Relaxed point defects in BaTa2O6 (P-31m)

Each is one defect in a periodic cell, named by the atoms that it adds and removes. Nearby atoms may have rearranged, and its site needn't be the most stable one. Unless it was free, the lattice is the bulk crystal's, which may come from another functional.

One Ba vacancy (Ba7O48Ta16, charge +4), loosely relaxed in HSE06:
71
Lattice="-5.3513 -9.2688 0 -10.7027 0 0 0 0 -11.3571" pbc="T T T"
Ba -8.1 -4.674 -11.277
Ba -2.646 -4.557 -11.263
Ba -5.338 -0.036 -11.318
O -11.772 -7.494 -9.67
O -11.124 -4.713 -9.659
O -9.1 -2.806 -9.667
O -3.842 -2.683 -9.67
O -6.473 -1.783 -9.668
O -3.181 -0.003 -9.677
O -14 -9.223 -9.64
O -6.385 -7.392 -9.631
O -9.056 -6.535 -9.644
O -3.708 -6.345 -9.612
O -5.983 -4.61 -9.645
Ta -13.438 -7.707 -8.59
Ta -10.702 -6.334 -8.555
Ta -5.447 -3.102 -8.578
Ta -8.06 -1.455 -8.575
Ta -7.952 -7.691 -8.521
Ta -5.356 -6.163 -8.546
Ta -2.925 -1.425 -8.451
Ta -10.46 -3.313 -8.448
O -12.2 -2.63 -8.161
O -12.912 -9.237 -7.396
O -9.661 -7.547 -7.448
O -4.279 -7.346 -7.382
O -12.303 -6.511 -7.429
O -6.966 -6.454 -7.383
O -4.831 -4.576 -7.423
O -6.966 -2.716 -7.429
O -9.601 -1.928 -7.37
O -2.131 -0.002 -7.377
O -10.076 -4.761 -7.339
O -4.365 -1.8 -7.341
Ba -15.972 -9.255 -5.778
Ba -7.923 -4.516 -5.771
Ba -5.545 -0.049 -5.772
Ba -13.508 -4.949 -5.725
O -11.773 -1.889 -4.076
O -11.639 -7.475 -3.974
O -9.132 -6.339 -3.996
O -5.927 -4.666 -3.957
O -3.759 -3.021 -4.008
O -9.064 -2.858 -3.969
O -8.462 -0.064 -4.021
O -6.441 -7.442 -3.945
O -11.364 -4.644 -3.889
O -6.377 -1.913 -3.899
O -14.495 -6.682 -3.51
O -3.119 -0.031 -3.446
Ta -8.14 -7.487 -2.954
Ta -2.715 -1.849 -3.039
Ta -13.108 -7.876 -2.938
Ta -5.501 -6.091 -2.861
Ta -10.677 -3.035 -2.889
Ta -8.054 -1.6 -2.824
Ta -10.749 -6.045 -2.702
Ta -5.422 -3.092 -2.696
O -7.072 -6.39 -1.751
O -1.636 -2.747 -1.763
O -4.26 -1.904 -1.76
O -9.684 -1.765 -1.811
O -9.622 -7.361 -1.706
O -12.342 -6.494 -1.724
O -4.845 -4.713 -1.662
O -10.156 -4.55 -1.685
O -7.021 -2.854 -1.669
O -7.406 -0.038 -1.735
O -4.768 -7.861 -1.144
O -6.582 -9.005 -0.971
O -5.449 -8.736 -0.526

One Ba vacancy (Ba7O48Ta16, charge +3, atomic moments summing to 0.9 μB), loosely relaxed in HSE06:
71
Lattice="-5.3513 -9.2688 0 -10.7027 0 0 0 0 -11.3571" pbc="T T T"
Ba -13.316 -4.586 -11.251
Ba -8.127 -4.568 -11.288
Ba -5.428 -0.047 -11.309
O -13.882 -9.215 -9.601
O -11.712 -7.449 -9.629
O -6.357 -7.436 -9.626
O -9.018 -6.488 -9.624
O -14.359 -6.364 -9.569
O -11.113 -4.652 -9.591
O -5.99 -4.661 -9.617
O -9.098 -2.776 -9.591
O -3.838 -2.752 -9.608
O -6.464 -1.831 -9.622
O -3.237 -0.023 -9.649
Ta -7.938 -7.711 -8.553
Ta -13.366 -7.705 -8.523
Ta -10.659 -6.275 -8.522
Ta -5.326 -6.214 -8.544
Ta -5.468 -3.162 -8.532
Ta -8.028 -1.448 -8.496
Ta -10.46 -3.251 -8.36
Ta -2.974 -1.447 -8.413
O -1.523 -2.621 -8.055
O -9.6 -7.47 -7.413
O -14.937 -7.39 -7.36
O -12.249 -6.481 -7.378
O -6.908 -6.539 -7.365
O -4.831 -4.629 -7.391
O -7.015 -2.809 -7.404
O -2.169 -0.015 -7.363
O -12.793 -9.237 -7.349
O -10.036 -4.701 -7.28
O -9.632 -1.805 -7.343
O -4.425 -1.8 -7.312
Ba -10.742 -9.205 -5.676
Ba -5.376 -9.168 -5.712
Ba -7.874 -4.703 -5.695
Ba -13.519 -4.951 -5.649
O -6.588 -7.133 -4.12
O -9.273 -6.437 -3.995
O -5.831 -4.509 -3.973
O -3.614 -2.898 -3.954
O -11.643 -1.871 -3.973
O -11.85 -7.548 -3.903
O -9.015 -2.96 -3.911
O -8.637 -0.128 -3.921
O -11.387 -4.708 -3.846
O -6.333 -1.813 -3.848
O -3.836 -6.593 -3.672
O -8.432 -9.261 -3.646
Ta -8.132 -7.494 -2.956
Ta -2.588 -1.73 -2.951
Ta -5.51 -6.014 -2.883
Ta -13.349 -7.906 -2.849
Ta -10.645 -3.15 -2.821
Ta -8.04 -1.656 -2.788
Ta -10.851 -6.183 -2.688
Ta -5.312 -3.003 -2.705
O -6.746 -8.979 -1.756
O -4.823 -7.844 -1.773
O -7.107 -6.286 -1.801
O -9.666 -7.455 -1.732
O -12.462 -6.557 -1.668
O -4.779 -4.652 -1.699
O -12.282 -2.785 -1.71
O -9.558 -2.038 -1.666
O -4.17 -1.786 -1.732
O -7.508 -0.071 -1.681
O -10.237 -4.709 -1.63
O -6.893 -2.821 -1.634
O -5.57 -8.814 -1.189

One Ba vacancy (Ba7O48Ta16, charge +2), loosely relaxed in HSE06:
71
Lattice="-5.3513 -9.2688 0 -10.7027 0 0 0 0 -11.3571" pbc="T T T"
Ba -13.286 -4.583 -11.284
Ba -8.141 -4.523 -11.333
Ba -5.457 -0.066 -11.331
O -13.867 -9.215 -9.579
O -11.703 -7.436 -9.619
O -6.362 -7.429 -9.627
O -14.348 -6.354 -9.572
O -9.02 -6.446 -9.615
O -11.122 -4.626 -9.568
O -5.991 -4.647 -9.62
O -9.082 -2.771 -9.558
O -3.832 -2.745 -9.597
O -6.454 -1.817 -9.596
O -3.271 -0.002 -9.639
Ta -7.947 -7.683 -8.558
Ta -5.322 -6.206 -8.558
Ta -13.363 -7.696 -8.513
Ta -10.666 -6.253 -8.509
Ta -5.463 -3.159 -8.522
Ta -8.01 -1.439 -8.454
Ta -2.981 -1.425 -8.409
Ta -10.452 -3.233 -8.338
O -1.512 -2.58 -8.065
O -7.515 -9.256 -7.371
O -14.958 -7.411 -7.381
O -9.604 -7.445 -7.407
O -12.265 -6.452 -7.376
O -6.91 -6.513 -7.381
O -4.81 -4.632 -7.401
O -7.006 -2.819 -7.384
O -12.773 -9.22 -7.333
O -10.041 -4.68 -7.254
O -9.629 -1.776 -7.323
O -4.42 -1.789 -7.298
Ba -10.717 -9.172 -5.612
Ba -5.389 -9.139 -5.638
Ba -13.523 -4.891 -5.591
Ba -7.87 -4.75 -5.641
O -6.665 -7.031 -4.172
O -9.342 -6.485 -3.997
O -5.753 -4.485 -3.997
O -11.601 -1.918 -3.959
O -11.945 -7.572 -3.883
O -8.995 -3.002 -3.884
O -3.525 -2.819 -3.908
O -8.604 -0.198 -3.923
O -8.508 -9.249 -3.767
O -3.852 -6.592 -3.756
O -11.419 -4.732 -3.818
O -6.28 -1.812 -3.831
Ta -8.14 -7.53 -2.944
Ta -5.509 -6.031 -2.893
Ta -2.483 -1.601 -2.884
Ta -13.478 -7.951 -2.803
Ta -10.63 -3.206 -2.773
Ta -7.987 -1.714 -2.77
Ta -10.908 -6.262 -2.719
Ta -5.198 -3.002 -2.733
O -6.851 -9.025 -2.048
O -4.856 -7.889 -2.02
O -7.109 -6.298 -1.806
O -9.696 -7.501 -1.741
O -4.734 -4.668 -1.72
O -12.208 -2.728 -1.654
O -4.091 -1.776 -1.696
O -12.52 -6.627 -1.648
O -10.302 -4.788 -1.605
O -6.789 -2.817 -1.626
O -9.459 -2.194 -1.604
O -7.579 -0.112 -1.643
O -5.707 -8.748 -1.254

One Ba vacancy (Ba7O48Ta16, charge +1, atomic moments summing to 0.8 μB), loosely relaxed in HSE06:
71
Lattice="-5.3513 -9.2688 0 -10.7027 0 0 0 0 -11.3571" pbc="T T T"
Ba -13.349 -4.639 -11.349
O -13.862 -9.256 -9.579
O -8.626 -9.257 -9.591
O -11.695 -7.464 -9.636
O -6.369 -7.435 -9.586
O -9.01 -6.463 -9.596
O -14.336 -6.366 -9.565
O -5.965 -4.655 -9.609
O -11.117 -4.643 -9.58
O -9.03 -2.813 -9.569
O -3.802 -2.739 -9.581
O -6.405 -1.818 -9.578
Ta -13.359 -7.73 -8.535
Ta -7.94 -7.676 -8.485
Ta -10.668 -6.268 -8.529
Ta -5.302 -6.219 -8.54
Ta -5.427 -3.172 -8.503
Ta -10.421 -3.247 -8.366
Ta -7.971 -1.467 -8.449
Ta -2.964 -1.419 -8.392
O -12.166 -2.547 -8.104
O -14.952 -7.456 -7.404
O -9.609 -7.436 -7.378
O -12.257 -6.49 -7.397
O -4.757 -4.65 -7.401
O -6.978 -2.85 -7.376
O -7.512 -9.25 -7.328
O -12.739 -9.242 -7.341
O -6.904 -6.479 -7.345
O -10.044 -4.695 -7.267
O -9.588 -1.815 -7.328
O -4.395 -1.802 -7.273
Ba -10.713 -9.14 -5.552
Ba -5.346 -9.136 -5.599
Ba -13.412 -4.928 -5.615
Ba -7.89 -4.722 -5.563
O -6.477 -7.259 -3.986
O -3.79 -6.554 -3.957
O -11.238 -4.667 -3.961
O -3.678 -2.917 -4.039
O -9.049 -2.844 -3.974
O -11.705 -1.886 -4.019
O -11.862 -7.391 -3.937
O -9.106 -6.542 -3.924
O -5.828 -4.603 -3.937
O -6.398 -1.83 -3.921
O -8.687 -0.023 -3.853
O -3.103 -0.032 -3.759
Ta -2.674 -1.763 -3.008
Ta -8.017 -7.651 -2.763
Ta -10.758 -6.203 -2.813
Ta -5.341 -6.168 -2.785
Ta -10.644 -3.12 -2.839
Ta -5.399 -3.089 -2.783
Ta -8.056 -1.558 -2.816
Ta -13.436 -7.755 -2.719
O -6.521 -9.094 -1.875
O -12.332 -2.84 -1.782
O -4.241 -1.841 -1.801
O -9.68 -7.429 -1.698
O -4.268 -7.337 -1.656
O -12.328 -6.49 -1.662
O -7.001 -6.396 -1.693
O -10.191 -4.668 -1.703
O -4.774 -4.612 -1.687
O -6.949 -2.835 -1.686
O -9.566 -1.983 -1.696
O -7.383 -0.031 -1.742
O -7.673 -9.181 -1.236
Ba -8.099 -4.608 -0.003
Ba -5.376 -0.054 -0.018

One Ba vacancy (Ba7O48Ta16), loosely relaxed in HSE06:
71
Lattice="-5.3513 -9.2688 0 -10.7027 0 0 0 0 -11.3571" pbc="T T T"
O -8.644 -9.265 -9.575
O -13.84 -9.224 -9.585
O -11.696 -7.427 -9.618
O -6.389 -7.444 -9.596
O -9.024 -6.452 -9.59
O -14.352 -6.359 -9.576
O -5.981 -4.651 -9.622
O -11.108 -4.609 -9.56
O -9.007 -2.791 -9.571
O -3.776 -2.763 -9.559
O -6.378 -1.79 -9.578
Ta -5.322 -6.226 -8.563
Ta -13.36 -7.695 -8.519
Ta -7.965 -7.675 -8.492
Ta -10.678 -6.234 -8.501
Ta -5.424 -3.178 -8.52
Ta -7.949 -1.434 -8.457
Ta -10.388 -3.218 -8.352
Ta -2.953 -1.423 -8.375
O -12.134 -2.517 -8.089
O -12.718 -9.209 -7.351
O -14.977 -7.464 -7.421
O -9.629 -7.43 -7.377
O -6.919 -6.479 -7.36
O -12.292 -6.41 -7.399
O -4.783 -4.659 -7.41
O -6.972 -2.836 -7.391
O -7.52 -9.24 -7.323
O -9.988 -4.668 -7.265
O -9.567 -1.768 -7.338
O -4.382 -1.825 -7.263
Ba -10.697 -9.183 -5.511
Ba -5.361 -9.12 -5.532
Ba -7.814 -4.756 -5.507
Ba -2.834 -4.834 -5.498
O -6.524 -7.228 -4.01
O -14.524 -6.682 -4.004
O -11.302 -4.656 -3.951
O -5.642 -4.643 -4.004
O -9.037 -2.907 -3.97
O -11.71 -1.871 -3.973
O -6.36 -1.91 -3.952
O -11.871 -7.411 -3.946
O -9.146 -6.509 -3.919
O -3.596 -2.764 -3.908
O -8.63 -0.111 -3.88
O -8.589 -9.25 -3.839
Ta -10.676 -3.1 -2.875
Ta -13.434 -7.827 -2.759
Ta -8.056 -7.683 -2.773
Ta -10.783 -6.193 -2.815
Ta -5.339 -6.216 -2.772
Ta -5.253 -3.1 -2.839
Ta -8.002 -1.655 -2.799
Ta -2.6 -1.522 -2.747
O -6.667 -9.205 -2.128
O -7.359 -0.087 -1.757
O -14.971 -7.404 -1.681
O -9.695 -7.382 -1.68
O -12.367 -6.531 -1.677
O -6.999 -6.4 -1.709
O -10.265 -4.672 -1.692
O -4.721 -4.663 -1.713
O -6.883 -2.896 -1.724
O -12.272 -2.775 -1.683
O -9.52 -2.045 -1.69
O -4.248 -1.884 -1.678
O -7.874 -9.222 -1.326
Ba -8.145 -4.592 -0.072
Ba -13.311 -4.637 -0.036
Ba -5.361 -0.02 -0.039

One Ba vacancy (Ba7O48Ta16, charge -1, atomic moments summing to 0.9 μB), relaxed in HSE06:
71
Lattice="-5.3513 -9.2688 0 -10.7027 0 0 0 0 -11.3571" pbc="T T T"
Ba -13.343 -4.628 -11.309
Ba -8.045 -4.602 -11.342
Ba -5.371 -0.026 -11.309
O -13.807 -9.262 -9.654
O -6.462 -7.341 -9.674
O -1.126 -1.942 -9.654
O -11.731 -7.414 -9.624
O -14.372 -6.371 -9.576
O -9.088 -6.448 -9.63
O -11.25 -4.648 -9.612
O -5.924 -4.619 -9.629
O -9.056 -2.85 -9.587
O -3.767 -2.816 -9.623
O -6.402 -1.845 -9.61
O -3.345 -0.008 -9.579
Ta -8.002 -7.728 -8.569
Ta -5.358 -6.199 -8.569
Ta -13.368 -7.739 -8.544
Ta -10.686 -6.171 -8.474
Ta -10.717 -3.069 -8.528
Ta -5.365 -3.095 -8.472
Ta -2.665 -1.561 -8.546
Ta -8.038 -1.52 -8.528
O -15.011 -7.48 -7.459
O -2.066 -0.009 -7.46
O -12.839 -9.265 -7.362
O -9.587 -7.394 -7.378
O -12.289 -6.513 -7.369
O -6.934 -6.525 -7.372
O -4.859 -4.66 -7.375
O -10.154 -4.614 -7.374
O -6.982 -2.78 -7.373
O -1.612 -2.788 -7.365
O -4.269 -1.878 -7.369
O -9.675 -1.78 -7.43
Ba -10.683 -9.225 -5.745
Ba -5.373 -9.226 -5.723
Ba -7.971 -4.726 -5.729
Ba -2.722 -4.633 -5.745
O -8.576 -9.247 -4.006
O -11.795 -7.426 -3.983
O -9.103 -6.476 -3.965
O -3.757 -6.466 -4.006
O -11.288 -4.657 -4.005
O -5.889 -4.625 -3.967
O -3.719 -2.768 -3.982
O -6.373 -1.823 -4.006
O -6.402 -7.447 -3.94
O -11.752 -1.821 -3.947
O -8.593 -0.003 -3.949
O -9.068 -2.828 -3.798
Ta -13.434 -7.688 -2.852
Ta -10.715 -6.24 -2.851
Ta -10.844 -3.183 -2.858
Ta -5.288 -3.111 -2.856
Ta -7.87 -1.47 -2.856
Ta -8.018 -7.719 -2.826
Ta -5.358 -6.186 -2.821
Ta -2.677 -1.475 -2.847
O -9.544 -2.002 -1.86
O -12.74 -9.247 -1.757
O -7.034 -6.353 -1.793
O -1.673 -2.855 -1.756
O -7.522 -9.241 -1.742
O -9.686 -7.482 -1.749
O -4.288 -7.38 -1.744
O -12.349 -6.474 -1.743
O -10.235 -4.692 -1.721
O -4.729 -4.622 -1.749
O -6.87 -2.754 -1.723
O -4.271 -1.811 -1.743
